Relaxed structures from a DFT study of the etch step (*N)2(*NH)TiF + H2O(g) → (*N)2TiF(OH)···*NH2 (H2O adding across the Ti-N back bond (to *NH); Ti in place of the reacting Si atom) on β-Si3N4(0001) with 6.0 NH2 and 6.0 NH per nm²

They can include metastable forms, forms that only their symmetry keeps from distorting, and reference structures, such as a clean host or a free molecule. Many lattices were held, and may come from another functional. Learned potentials proposed many of the starting structures, and made any amorphous part.

A slab (1 F, 43 H, 68 N, 44 Si and 1 Ti atoms), relaxed in r2SCAN+rVV10 with the first 60 atoms held:
157
Lattice="13.1581 0 0 -6.5791 11.3953 0 0 0 25" pbc="T T F"
H 10.907 0.976 6
H 6.859 1.361 6
H 1.971 1.461 6
H 4.328 4.775 6
H 0.28 5.159 6
H 8.55 5.26 6
H -2.251 8.573 6
H 6.859 8.958 6
H 1.971 9.058 6
H 4.546 1.866 6.36
H -0.657 2.727 6.36
H 9.269 3.005 6.359
H -2.033 5.664 6.36
H 5.922 6.525 6.36
H 2.689 6.803 6.359
H 4.546 9.463 6.36
H -0.657 10.323 6.36
H -3.89 10.602 6.359
N 8.772 0 7.197
Si 10.487 0.212 7.197
Si 7.731 1.379 7.197
Si 1.52 2.207 7.197
N -0.203 2.392 7.197
N 4.609 2.426 7.197
N 8.752 2.779 7.197
N 2.193 3.798 7.197
Si 3.908 4.011 7.197
Si 1.152 5.177 7.197
Si 8.099 6.006 7.197
N -1.97 6.225 7.197
N 6.376 6.191 7.197
N 2.173 6.577 7.197
N -4.386 7.597 7.197
Si -2.672 7.809 7.197
Si 7.731 8.975 7.197
Si 1.52 9.804 7.197
N -0.203 9.989 7.197
N 4.609 10.023 7.197
N -4.406 10.375 7.197
N 4.386 0 8.649
N 10.985 1.02 8.649
N 1.97 1.372 8.649
N 6.783 1.406 8.649
Si 5.059 1.591 8.649
Si -1.152 2.42 8.649
Si 9.251 3.586 8.649
N -2.193 3.799 8.649
N 4.406 4.818 8.649
N 0.203 5.205 8.649
N 8.549 5.171 8.649
Si -1.52 5.389 8.649
Si 5.427 6.218 8.649
Si 2.672 7.384 8.649
N 4.386 7.597 8.649
N -2.173 8.617 8.649
N 1.97 8.969 8.649
N 6.782 9.003 8.649
Si 5.059 9.188 8.649
Si -1.152 10.017 8.649
Si -3.908 11.183 8.649
N 8.77 0.012 10.137
Si 10.495 0.207 10.106
Si 7.733 1.401 10.107
Si 1.511 2.216 10.093
N -0.217 2.395 10.102
N 4.613 2.412 10.099
N 8.759 2.8 10.1
N 2.195 3.806 10.133
Si 3.914 4.002 10.105
Si 1.158 5.193 10.107
Si 8.084 5.999 10.103
N -1.96 6.21 10.095
N 6.359 6.187 10.095
N 2.18 6.596 10.098
N 8.771 7.585 10.131
Si -2.668 7.794 10.099
Si 7.736 8.969 10.098
Si 1.512 9.813 10.098
N -0.212 9.985 10.09
N 4.615 10.014 10.093
N -4.378 10.345 10.074
N 1.999 1.331 11.465
Si -1.151 9.989 11.549
Si -3.892 11.161 11.515
N 10.992 1.007 11.563
N 6.782 1.437 11.567
Si 5.055 1.57 11.552
Si -1.145 2.406 11.577
Si 9.256 3.609 11.561
N 4.42 4.796 11.566
N 0.218 5.224 11.563
N 8.537 5.181 11.561
Si -1.502 5.391 11.561
Si 5.418 6.212 11.558
Si 2.667 7.415 11.555
N 4.387 7.601 11.645
N -2.171 8.6 11.551
N 1.96 8.989 11.553
N 6.798 9.026 11.553
Si 5.077 9.19 11.554
N -2.18 11.371 11.633
N -2.182 3.799 11.659
N 4.431 2.406 12.921
N 8.755 2.736 12.944
N 6.43 6.241 12.933
N -2.024 6.264 12.934
N 2.155 6.569 12.947
N -0.152 10.006 12.934
N 4.559 10.055 12.934
N -4.448 10.401 12.945
Si 10.474 0.231 13.024
Si 7.725 1.376 13.019
N -0.143 2.376 12.98
Si 3.904 4.044 13.041
Si 1.133 5.196 13.037
Si 8.125 6.038 13.014
Si -2.681 7.84 13.023
Si 7.718 9.001 13.026
Si 1.542 9.811 13.021
N 8.764 0.01 13.185
Ti 1.708 2.053 13.191
N 2.21 3.881 13.232
N -4.387 7.636 13.175
H 9.518 2.675 13.621
H -2.431 5.633 13.625
H 2.909 6.528 13.632
H 6.092 6.928 13.61
H 4.168 9.419 13.63
H -0.535 10.636 13.636
H -0.473 3.062 13.668
H -3.759 10.442 13.694
H 4.499 1.858 13.772
N 10.898 1.125 14.439
N 6.717 1.358 14.434
N 4.437 4.875 14.446
N 0.125 5.112 14.433
N 8.687 5.21 14.422
N -2.235 8.732 14.43
N 6.718 8.91 14.431
N 2.101 8.995 14.437
H 8.405 4.246 14.542
H 5.41 5.128 14.543
H 11.878 1.305 14.611
H -0.554 5.844 14.585
H 1.778 8.051 14.595
H -1.252 8.884 14.609
H 6.084 9.685 14.579
H 6.264 2.229 14.68
F 2.176 1.344 14.804
H 10.429 0.82 15.282
H 7.184 0.984 15.251
H 4.011 4.59 15.317
H 0.603 4.854 15.286
H 8.612 5.732 15.284
H -2.729 8.469 15.272
H 7.239 8.715 15.278
H 2.074 9.547 15.284

A slab (1 F, 45 H, 68 N, 1 O, 44 Si and 1 Ti atoms), relaxed in r2SCAN+rVV10 with the first 60 atoms held:
160
Lattice="13.1581 0 0 -6.5791 11.3953 0 0 0 25" pbc="T T F"
H 10.907 0.976 6
H 6.859 1.361 6
H 1.971 1.461 6
H 4.328 4.775 6
H 0.28 5.159 6
H 8.55 5.26 6
H -2.251 8.573 6
H 6.859 8.958 6
H 1.971 9.058 6
H 4.546 1.866 6.36
H -0.657 2.727 6.36
H 9.269 3.005 6.359
H -2.033 5.664 6.36
H 5.922 6.525 6.36
H 2.689 6.803 6.359
H 4.546 9.463 6.36
H -0.657 10.323 6.36
H -3.89 10.602 6.359
N 8.772 0 7.197
Si 10.487 0.212 7.197
Si 7.731 1.379 7.197
Si 1.52 2.207 7.197
N -0.203 2.392 7.197
N 4.609 2.426 7.197
N 8.752 2.779 7.197
N 2.193 3.798 7.197
Si 3.908 4.011 7.197
Si 1.152 5.177 7.197
Si 8.099 6.006 7.197
N -1.97 6.225 7.197
N 6.376 6.191 7.197
N 2.173 6.577 7.197
N -4.386 7.597 7.197
Si -2.672 7.809 7.197
Si 7.731 8.975 7.197
Si 1.52 9.804 7.197
N -0.203 9.989 7.197
N 4.609 10.023 7.197
N -4.406 10.375 7.197
N 4.386 0 8.649
N 10.985 1.02 8.649
N 1.97 1.372 8.649
N 6.783 1.406 8.649
Si 5.059 1.591 8.649
Si -1.152 2.42 8.649
Si 9.251 3.586 8.649
N -2.193 3.799 8.649
N 4.406 4.818 8.649
N 0.203 5.205 8.649
N 8.549 5.171 8.649
Si -1.52 5.389 8.649
Si 5.427 6.218 8.649
Si 2.672 7.384 8.649
N 4.386 7.597 8.649
N -2.173 8.617 8.649
N 1.97 8.969 8.649
N 6.782 9.003 8.649
Si 5.059 9.188 8.649
Si -1.152 10.017 8.649
Si -3.908 11.183 8.649
Si 10.495 0.201 10.102
Si 7.744 1.39 10.098
Si 1.507 2.214 10.107
N -0.22 2.391 10.102
N 4.622 2.418 10.092
N 8.755 2.8 10.098
N 2.194 3.8 10.129
Si 3.911 4.001 10.103
Si 1.156 5.185 10.105
Si 8.082 6.004 10.102
N -1.959 6.215 10.095
N 6.357 6.19 10.098
N 2.176 6.59 10.093
N 8.767 7.593 10.135
Si -2.668 7.798 10.101
Si 7.734 8.98 10.102
Si 1.51 9.803 10.1
N -0.214 9.982 10.091
N 4.617 10.009 10.094
N -4.38 10.359 10.083
N 2.196 11.394 10.127
N 1.975 1.343 11.512
N 6.804 1.412 11.549
Si 5.09 1.592 11.545
Si -3.878 11.183 11.517
N 4.408 0.001 11.632
N 10.986 1.003 11.558
Si -1.164 2.413 11.565
Si 9.24 3.611 11.562
N 10.958 3.804 11.647
N 4.394 4.805 11.559
N 0.211 5.196 11.556
N 8.531 5.19 11.565
Si -1.505 5.387 11.558
Si 5.404 6.203 11.554
Si 2.656 7.388 11.56
N -2.181 8.612 11.553
N 1.951 8.969 11.555
N 6.796 9.047 11.566
Si 5.068 9.186 11.556
Si -1.154 10.001 11.551
N 4.38 7.597 11.654
N 4.6 2.466 12.919
N 8.744 2.736 12.945
N 6.425 6.232 12.927
N -2.023 6.269 12.929
N 2.156 6.499 12.932
N -0.162 10.005 12.941
N 4.539 10.041 12.945
Si 10.467 0.235 13.023
Si 7.721 1.367 13.016
N -0.185 2.392 12.966
Si 3.888 4.013 13.026
Si 1.136 5.111 13.025
Si 8.122 6.044 13.02
Si -2.678 7.843 13.024
Si 7.734 9.019 13.027
Si 1.531 9.806 13.011
N -4.415 10.414 12.953
N 8.762 -0.001 13.169
N 2.192 3.769 13.217
N -4.392 7.644 13.191
Ti 1.609 1.926 13.284
H 9.506 2.684 13.623
H -2.398 5.637 13.637
H 2.909 6.461 13.62
H 4.011 9.416 13.562
H -0.507 10.684 13.62
H 4.33 1.853 13.685
H -0.608 2.944 13.715
H 6.001 6.782 13.667
H -3.674 10.384 13.657
N 10.866 1.126 14.445
N 6.73 1.285 14.431
N 4.367 4.903 14.437
N 0.13 5.081 14.428
N 8.67 5.215 14.428
N -2.243 8.741 14.43
N 2.114 8.968 14.407
H 5.82 9.411 14.367
H 1.803 8.014 14.536
N 6.794 9.149 14.479
H 6.108 2.055 14.631
H 8.385 4.253 14.553
H 5.365 4.99 14.585
H -0.49 5.864 14.582
H -1.264 8.932 14.589
H 11.838 1.202 14.719
F 2.832 1.504 14.719
H -6.1 11.044 14.862
O 0.591 0.607 15.068
H 10.308 0.847 15.243
H 6.922 8.446 15.192
H 7.22 0.989 15.265
H 3.915 4.556 15.276
H 0.6 4.805 15.279
H 8.649 5.736 15.294
H -2.714 8.457 15.278
H 2.071 9.494 15.27
H 1.471 0.663 15.478

A slab (1 F, 45 H, 68 N, 1 O, 44 Si and 1 Ti atoms), relaxed in r2SCAN+rVV10 with the first 60 atoms held:
160
Lattice="13.1581 0 0 -6.5791 11.3953 0 0 0 25" pbc="T T F"
H 10.907 0.976 6
H 6.859 1.361 6
H 1.971 1.461 6
H 4.328 4.775 6
H 0.28 5.159 6
H 8.55 5.26 6
H -2.251 8.573 6
H 6.859 8.958 6
H 1.971 9.058 6
H 4.546 1.866 6.36
H -0.657 2.727 6.36
H 9.269 3.005 6.359
H -2.033 5.664 6.36
H 5.922 6.525 6.36
H 2.689 6.803 6.359
H 4.546 9.463 6.36
H -0.657 10.323 6.36
H -3.89 10.602 6.359
N 8.772 0 7.197
Si 10.487 0.212 7.197
Si 7.731 1.379 7.197
Si 1.52 2.207 7.197
N -0.203 2.392 7.197
N 4.609 2.426 7.197
N 8.752 2.779 7.197
N 2.193 3.798 7.197
Si 3.908 4.011 7.197
Si 1.152 5.177 7.197
Si 8.099 6.006 7.197
N -1.97 6.225 7.197
N 6.376 6.191 7.197
N 2.173 6.577 7.197
N -4.386 7.597 7.197
Si -2.672 7.809 7.197
Si 7.731 8.975 7.197
Si 1.52 9.804 7.197
N -0.203 9.989 7.197
N 4.609 10.023 7.197
N -4.406 10.375 7.197
N 4.386 0 8.649
N 10.985 1.02 8.649
N 1.97 1.372 8.649
N 6.783 1.406 8.649
Si 5.059 1.591 8.649
Si -1.152 2.42 8.649
Si 9.251 3.586 8.649
N -2.193 3.799 8.649
N 4.406 4.818 8.649
N 0.203 5.205 8.649
N 8.549 5.171 8.649
Si -1.52 5.389 8.649
Si 5.427 6.218 8.649
Si 2.672 7.384 8.649
N 4.386 7.597 8.649
N -2.173 8.617 8.649
N 1.97 8.969 8.649
N 6.782 9.003 8.649
Si 5.059 9.188 8.649
Si -1.152 10.017 8.649
Si -3.908 11.183 8.649
N 8.77 0.012 10.137
Si 10.495 0.207 10.106
Si 7.733 1.402 10.108
Si 1.511 2.218 10.089
N -0.216 2.395 10.101
N 4.612 2.411 10.099
N 8.758 2.801 10.102
N 2.196 3.807 10.128
Si 3.914 4.002 10.105
Si 1.158 5.194 10.107
Si 8.084 5.999 10.103
N -1.961 6.21 10.095
N 6.359 6.189 10.095
N 2.18 6.597 10.099
N 8.77 7.585 10.13
Si -2.668 7.793 10.099
Si 7.735 8.969 10.098
Si 1.514 9.812 10.099
N -0.21 9.984 10.089
N 4.615 10.014 10.094
N -4.376 10.343 10.074
N 2.002 1.327 11.456
Si -1.149 9.986 11.547
Si -3.888 11.161 11.512
N 10.993 1.008 11.564
N 6.781 1.438 11.569
Si 5.053 1.568 11.551
Si -1.144 2.406 11.577
Si 9.256 3.612 11.563
N 4.422 4.795 11.565
N 0.217 5.223 11.562
N 8.539 5.185 11.563
Si -1.501 5.391 11.562
Si 5.418 6.21 11.56
Si 2.667 7.412 11.558
N 4.388 7.601 11.647
N -2.172 8.6 11.551
N 1.961 8.989 11.554
N 6.799 9.034 11.557
Si 5.077 9.191 11.556
N -2.177 11.367 11.629
N -2.181 3.799 11.661
N 4.416 2.395 12.922
N 8.753 2.74 12.946
N 6.431 6.24 12.935
N -2.017 6.265 12.937
N 2.153 6.566 12.948
N -0.151 10.005 12.934
N 4.558 10.056 12.936
Si 10.473 0.232 13.025
Si 7.725 1.378 13.02
N -0.132 2.371 12.974
Si 3.905 4.043 13.041
Si 1.129 5.193 13.039
Si 8.126 6.044 13.015
Si -2.677 7.838 13.023
Si 7.72 9.011 13.029
Si 1.543 9.81 13.022
N -4.445 10.419 12.957
N 8.762 0.011 13.187
Ti 1.717 2.049 13.18
N 2.206 3.869 13.195
N -4.386 7.644 13.174
H 9.517 2.678 13.623
H -2.414 5.635 13.635
H 2.904 6.521 13.637
H 6.086 6.917 13.617
H 4.164 9.42 13.63
H -0.542 10.627 13.639
H -0.441 3.074 13.658
H -3.724 10.414 13.68
H 4.584 1.884 13.783
N 10.899 1.132 14.435
N 6.718 1.371 14.439
N 0.149 5.079 14.447
N 8.692 5.219 14.424
N -2.234 8.737 14.429
N 6.721 8.919 14.435
N 2.101 8.996 14.438
H 8.407 4.256 14.546
N 4.408 4.857 14.456
H 11.877 1.329 14.598
H 5.37 5.129 14.591
H -0.524 5.807 14.633
H 1.787 8.049 14.598
H -1.249 8.874 14.607
H 6.082 9.688 14.583
H 6.316 2.261 14.71
F 2.139 1.44 14.887
H 7.171 0.957 15.244
H 10.436 0.833 15.284
H 3.91 4.625 15.308
H 0.662 4.799 15.278
H 8.614 5.742 15.286
H -2.721 8.454 15.27
H 7.239 8.72 15.282
H 2.083 9.546 15.286
H 2.241 2.86 15.942
O 2.278 3.692 16.453
H 2.246 3.413 17.372

A slab (1 F, 45 H, 68 N, 1 O, 44 Si and 1 Ti atoms), relaxed in r2SCAN+rVV10 with the first 60 atoms held:
160
Lattice="13.1581 0 0 -6.5791 11.3953 0 0 0 25" pbc="T T F"
H 10.907 0.976 6
H 6.859 1.361 6
H 1.971 1.461 6
H 4.328 4.775 6
H 0.28 5.159 6
H 8.55 5.26 6
H -2.251 8.573 6
H 6.859 8.958 6
H 1.971 9.058 6
H 4.546 1.866 6.36
H -0.657 2.727 6.36
H 9.269 3.005 6.359
H -2.033 5.664 6.36
H 5.922 6.525 6.36
H 2.689 6.803 6.359
H 4.546 9.463 6.36
H -0.657 10.323 6.36
H -3.89 10.602 6.359
N 8.772 0 7.197
Si 10.487 0.212 7.197
Si 7.731 1.379 7.197
Si 1.52 2.207 7.197
N -0.203 2.392 7.197
N 4.609 2.426 7.197
N 8.752 2.779 7.197
N 2.193 3.798 7.197
Si 3.908 4.011 7.197
Si 1.152 5.177 7.197
Si 8.099 6.006 7.197
N -1.97 6.225 7.197
N 6.376 6.191 7.197
N 2.173 6.577 7.197
N -4.386 7.597 7.197
Si -2.672 7.809 7.197
Si 7.731 8.975 7.197
Si 1.52 9.804 7.197
N -0.203 9.989 7.197
N 4.609 10.023 7.197
N -4.406 10.375 7.197
N 4.386 0 8.649
N 10.985 1.02 8.649
N 1.97 1.372 8.649
N 6.783 1.406 8.649
Si 5.059 1.591 8.649
Si -1.152 2.42 8.649
Si 9.251 3.586 8.649
N -2.193 3.799 8.649
N 4.406 4.818 8.649
N 0.203 5.205 8.649
N 8.549 5.171 8.649
Si -1.52 5.389 8.649
Si 5.427 6.218 8.649
Si 2.672 7.384 8.649
N 4.386 7.597 8.649
N -2.173 8.617 8.649
N 1.97 8.969 8.649
N 6.782 9.003 8.649
Si 5.059 9.188 8.649
Si -1.152 10.017 8.649
Si -3.908 11.183 8.649
N 8.769 0.013 10.139
Si 10.494 0.208 10.106
Si 7.731 1.403 10.111
Si 1.511 2.218 10.089
N -0.216 2.396 10.101
N 4.611 2.411 10.101
N 8.758 2.801 10.102
N 2.196 3.808 10.132
Si 3.915 4.003 10.106
Si 1.159 5.194 10.107
Si 8.085 5.999 10.103
N -1.959 6.21 10.096
N 6.36 6.188 10.093
N 2.18 6.597 10.099
N 8.771 7.585 10.131
Si -2.667 7.793 10.099
Si 7.736 8.969 10.097
Si 1.514 9.812 10.099
N -0.21 9.983 10.088
N 4.615 10.015 10.093
N -4.377 10.343 10.073
N 2.001 1.328 11.457
Si -1.147 9.986 11.547
Si -3.888 11.159 11.511
N 10.994 1.008 11.563
N 6.779 1.442 11.573
Si 5.05 1.567 11.555
Si -1.143 2.406 11.576
Si 9.255 3.61 11.565
N 4.422 4.797 11.566
N 0.219 5.223 11.565
N 8.54 5.184 11.562
Si -1.501 5.39 11.563
Si 5.419 6.214 11.556
Si 2.669 7.413 11.558
N 4.389 7.603 11.643
N -2.169 8.598 11.551
N 1.96 8.988 11.554
N 6.8 9.034 11.555
Si 5.078 9.193 11.555
N -2.177 11.365 11.626
N -2.18 3.798 11.662
N 4.399 2.385 12.927
N 8.749 2.742 12.948
N -2.022 6.263 12.937
N 6.434 6.256 12.927
N 2.162 6.563 12.949
N -0.151 10.004 12.933
N 4.56 10.058 12.935
Si 10.473 0.233 13.024
Si 7.722 1.38 13.03
N -0.126 2.372 12.97
Si 3.911 4.043 13.043
Si 1.137 5.193 13.036
Si 8.127 6.045 13.013
Si -2.677 7.84 13.022
Si 7.721 9.009 13.027
Si 1.544 9.812 13.02
N -4.442 10.412 12.95
N 8.764 0.012 13.183
Ti 1.724 2.046 13.182
N 2.212 3.872 13.221
N -4.384 7.643 13.174
H 9.509 2.687 13.629
H -2.431 5.633 13.628
H 2.915 6.515 13.637
H 6.094 6.94 13.605
H 4.168 9.422 13.63
H -0.532 10.643 13.628
H -0.446 3.063 13.659
H -3.73 10.419 13.68
H 4.611 1.9 13.794
N 10.902 1.132 14.434
N 6.727 1.331 14.445
N 4.459 4.869 14.441
N 0.132 5.099 14.435
N 8.684 5.217 14.424
N -2.231 8.736 14.429
N 6.723 8.919 14.432
N 2.104 8.998 14.435
H 8.384 4.259 14.545
H 5.436 5.132 14.452
H 11.882 1.312 14.605
H -0.547 5.831 14.588
H 1.795 8.05 14.596
H -1.247 8.888 14.599
H 6.086 9.69 14.585
H 6.239 2.151 14.784
F 2.114 1.348 14.86
H 7.147 0.85 15.229
H 10.427 0.846 15.279
H 4.199 4.402 15.305
H 0.624 4.856 15.285
H 8.593 5.742 15.284
H -2.71 8.448 15.273
H 7.236 8.708 15.279
H 2.096 9.548 15.284
H 3.363 1.977 15.846
O 4.142 2.394 16.268
H 4.236 1.939 17.108

A slab (1 F, 45 H, 68 N, 1 O, 44 Si and 1 Ti atoms), relaxed in r2SCAN+rVV10 with the first 60 atoms held:
160
Lattice="13.1581 0 0 -6.5791 11.3953 0 0 0 25" pbc="T T F"
H 10.907 0.976 6
H 6.859 1.361 6
H 1.971 1.461 6
H 4.328 4.775 6
H 0.28 5.159 6
H 8.55 5.26 6
H -2.251 8.573 6
H 6.859 8.958 6
H 1.971 9.058 6
H 4.546 1.866 6.36
H -0.657 2.727 6.36
H 9.269 3.005 6.359
H -2.033 5.664 6.36
H 5.922 6.525 6.36
H 2.689 6.803 6.359
H 4.546 9.463 6.36
H -0.657 10.323 6.36
H -3.89 10.602 6.359
N 8.772 0 7.197
Si 10.487 0.212 7.197
Si 7.731 1.379 7.197
Si 1.52 2.207 7.197
N -0.203 2.392 7.197
N 4.609 2.426 7.197
N 8.752 2.779 7.197
N 2.193 3.798 7.197
Si 3.908 4.011 7.197
Si 1.152 5.177 7.197
Si 8.099 6.006 7.197
N -1.97 6.225 7.197
N 6.376 6.191 7.197
N 2.173 6.577 7.197
N -4.386 7.597 7.197
Si -2.672 7.809 7.197
Si 7.731 8.975 7.197
Si 1.52 9.804 7.197
N -0.203 9.989 7.197
N 4.609 10.023 7.197
N -4.406 10.375 7.197
N 4.386 0 8.649
N 10.985 1.02 8.649
N 1.97 1.372 8.649
N 6.783 1.406 8.649
Si 5.059 1.591 8.649
Si -1.152 2.42 8.649
Si 9.251 3.586 8.649
N -2.193 3.799 8.649
N 4.406 4.818 8.649
N 0.203 5.205 8.649
N 8.549 5.171 8.649
Si -1.52 5.389 8.649
Si 5.427 6.218 8.649
Si 2.672 7.384 8.649
N 4.386 7.597 8.649
N -2.173 8.617 8.649
N 1.97 8.969 8.649
N 6.782 9.003 8.649
Si 5.059 9.188 8.649
Si -1.152 10.017 8.649
Si -3.908 11.183 8.649
N 8.769 0.014 10.136
Si 10.493 0.208 10.107
Si 7.732 1.403 10.108
Si 1.511 2.22 10.088
N -0.216 2.394 10.102
N 4.611 2.412 10.098
N 8.758 2.802 10.102
N 2.195 3.808 10.131
Si 3.914 4.003 10.105
Si 1.157 5.195 10.111
Si 8.084 5.999 10.103
N -1.959 6.208 10.097
N 6.359 6.187 10.096
N 2.181 6.597 10.098
N 8.771 7.584 10.13
Si -2.667 7.791 10.099
Si 7.735 8.967 10.097
Si 1.514 9.814 10.098
N -0.21 9.984 10.089
N 4.615 10.015 10.093
N -4.377 10.343 10.073
N 2.006 1.329 11.453
Si 5.05 1.568 11.55
Si -1.148 9.986 11.547
Si -3.888 11.159 11.509
N 10.989 1.008 11.565
N 6.778 1.441 11.569
Si -1.143 2.402 11.577
Si 9.257 3.611 11.563
N 4.42 4.795 11.567
N 0.221 5.223 11.57
N 8.538 5.183 11.563
Si -1.497 5.389 11.565
Si 5.416 6.212 11.559
Si 2.667 7.414 11.555
N 4.388 7.604 11.646
N -2.172 8.6 11.55
N 1.964 8.992 11.552
N 6.799 9.032 11.555
Si 5.077 9.194 11.557
N -2.177 11.366 11.627
N -2.179 3.797 11.666
N 4.401 2.391 12.92
N 8.75 2.74 12.946
N 6.43 6.244 12.935
N -2.03 6.263 12.934
N 2.149 6.57 12.94
N -0.15 10.004 12.931
N 4.565 10.061 12.939
N -4.444 10.414 12.95
Si 10.478 0.236 13.033
Si 7.725 1.376 13.018
N -0.124 2.35 12.969
Si 3.897 4.042 13.041
Si 8.125 6.045 13.013
Si -2.68 7.84 13.021
Si 7.719 9.011 13.027
Si 1.545 9.81 13.022
Si 1.128 5.2 13.061
N 8.764 0.011 13.184
Ti 1.73 2.044 13.176
N 2.204 3.873 13.224
N -4.388 7.644 13.175
H 9.519 2.671 13.617
H -2.451 5.633 13.618
H 6.091 6.933 13.609
H 4.181 9.425 13.638
H -0.547 10.613 13.643
H -0.493 2.962 13.702
H 2.876 6.567 13.653
H -3.734 10.425 13.682
H 4.586 1.886 13.781
N 10.871 1.133 14.45
N 6.715 1.374 14.436
N 4.443 4.851 14.446
N 8.691 5.217 14.421
N -2.232 8.736 14.428
N 6.723 8.922 14.436
N 2.094 8.993 14.44
H 8.415 4.252 14.538
H 5.405 5.137 14.548
N 0.203 5.193 14.492
H -0.612 5.772 14.603
H 1.745 8.061 14.619
H -1.245 8.855 14.608
H 6.096 9.7 14.595
H 11.818 1.348 14.729
H 6.328 2.268 14.713
F 2.141 1.353 14.855
H 7.154 0.943 15.24
H 0.298 4.468 15.189
H 10.303 0.915 15.257
H 3.975 4.647 15.316
H 8.618 5.737 15.285
H -2.721 8.452 15.267
H 7.244 8.707 15.278
H 2.099 9.556 15.28
H 0.93 2.008 15.909
O 0.133 2.492 16.202
H 0.125 2.419 17.16

A slab (1 F, 45 H, 68 N, 1 O, 44 Si and 1 Ti atoms), relaxed in r2SCAN+rVV10 with the first 60 atoms held:
160
Lattice="13.1581 0 0 -6.5791 11.3953 0 0 0 25" pbc="T T F"
H 10.907 0.976 6
H 6.859 1.361 6
H 1.971 1.461 6
H 4.328 4.775 6
H 0.28 5.159 6
H 8.55 5.26 6
H -2.251 8.573 6
H 6.859 8.958 6
H 1.971 9.058 6
H 4.546 1.866 6.36
H -0.657 2.727 6.36
H 9.269 3.005 6.359
H -2.033 5.664 6.36
H 5.922 6.525 6.36
H 2.689 6.803 6.359
H 4.546 9.463 6.36
H -0.657 10.323 6.36
H -3.89 10.602 6.359
N 8.772 0 7.197
Si 10.487 0.212 7.197
Si 7.731 1.379 7.197
Si 1.52 2.207 7.197
N -0.203 2.392 7.197
N 4.609 2.426 7.197
N 8.752 2.779 7.197
N 2.193 3.798 7.197
Si 3.908 4.011 7.197
Si 1.152 5.177 7.197
Si 8.099 6.006 7.197
N -1.97 6.225 7.197
N 6.376 6.191 7.197
N 2.173 6.577 7.197
N -4.386 7.597 7.197
Si -2.672 7.809 7.197
Si 7.731 8.975 7.197
Si 1.52 9.804 7.197
N -0.203 9.989 7.197
N 4.609 10.023 7.197
N -4.406 10.375 7.197
N 4.386 0 8.649
N 10.985 1.02 8.649
N 1.97 1.372 8.649
N 6.783 1.406 8.649
Si 5.059 1.591 8.649
Si -1.152 2.42 8.649
Si 9.251 3.586 8.649
N -2.193 3.799 8.649
N 4.406 4.818 8.649
N 0.203 5.205 8.649
N 8.549 5.171 8.649
Si -1.52 5.389 8.649
Si 5.427 6.218 8.649
Si 2.672 7.384 8.649
N 4.386 7.597 8.649
N -2.173 8.617 8.649
N 1.97 8.969 8.649
N 6.782 9.003 8.649
Si 5.059 9.188 8.649
Si -1.152 10.017 8.649
Si -3.908 11.183 8.649
N 8.77 0.011 10.132
Si 10.494 0.207 10.108
Si 7.735 1.401 10.106
Si 1.51 2.219 10.089
N -0.217 2.392 10.104
N 4.615 2.414 10.097
N 8.76 2.801 10.102
N 2.195 3.808 10.128
Si 3.912 4.001 10.102
Si 1.157 5.193 10.107
Si 8.087 6 10.103
N -1.961 6.21 10.096
N 6.361 6.188 10.094
N 2.179 6.596 10.098
N 8.769 7.587 10.132
Si -2.668 7.794 10.1
Si 7.734 8.971 10.1
Si 1.512 9.813 10.097
N -0.213 9.985 10.091
N 4.614 10.012 10.093
N -4.38 10.348 10.076
N 2.011 1.34 11.46
Si -3.889 11.166 11.515
N 10.991 1.002 11.566
N 6.784 1.438 11.564
Si 5.059 1.573 11.55
Si -1.144 2.398 11.582
Si 9.258 3.609 11.565
N 4.415 4.799 11.561
N 0.217 5.22 11.562
N 8.543 5.184 11.562
Si -1.502 5.389 11.563
Si 5.415 6.209 11.55
Si 2.662 7.412 11.556
N 4.386 7.599 11.65
N -2.177 8.603 11.551
N 1.96 8.989 11.551
N 6.796 9.033 11.56
Si 5.073 9.19 11.555
Si -1.152 9.989 11.55
N -2.178 11.373 11.636
N -2.178 3.796 11.665
N 4.449 2.417 12.918
N 8.755 2.739 12.949
N 6.434 6.225 12.923
N -2.017 6.271 12.934
N 2.145 6.567 12.945
N -0.155 9.999 12.937
N 4.545 10.041 12.943
Si 10.478 0.233 13.038
Si 7.725 1.376 13.018
N -0.13 2.343 12.976
Si 3.902 4.045 13.034
Si 1.125 5.19 13.039
Si 8.133 6.041 13.016
Si -2.679 7.844 13.027
Si 7.72 9.007 13.034
Si 1.538 9.815 13.016
N -4.456 10.417 12.951
N 8.762 0.011 13.17
Ti 1.716 2.049 13.185
N 2.209 3.878 13.217
N -4.388 7.641 13.178
H 9.52 2.685 13.625
H -2.394 5.64 13.64
H 2.889 6.539 13.641
H 6.039 6.836 13.632
H 4.044 9.412 13.577
H -0.537 10.631 13.638
H -0.539 2.89 13.738
H -3.753 10.44 13.69
H 4.471 1.856 13.763
N 6.719 1.342 14.432
N 4.431 4.876 14.448
N 0.133 5.113 14.442
N 8.681 5.22 14.427
N -2.249 8.742 14.43
N 2.115 9.001 14.428
H 5.839 9.387 14.442
N 10.895 1.106 14.463
N 6.781 9.018 14.479
H 8.414 4.256 14.567
H 5.422 5.033 14.572
H -0.523 5.855 14.629
H 1.776 8.066 14.609
H -1.275 8.898 14.642
H 6.24 2.197 14.682
H 11.847 1.018 14.819
F 2.353 1.404 14.798
H 10.264 0.894 15.227
H 7.183 0.965 15.249
H 6.894 8.275 15.152
H 3.986 4.567 15.303
H 0.586 4.78 15.282
H 8.694 5.747 15.289
H -2.795 8.554 15.26
H 2.134 9.563 15.268
H 6.922 10.724 15.52
H 1.042 0.647 15.797
O 0.218 0.175 15.987
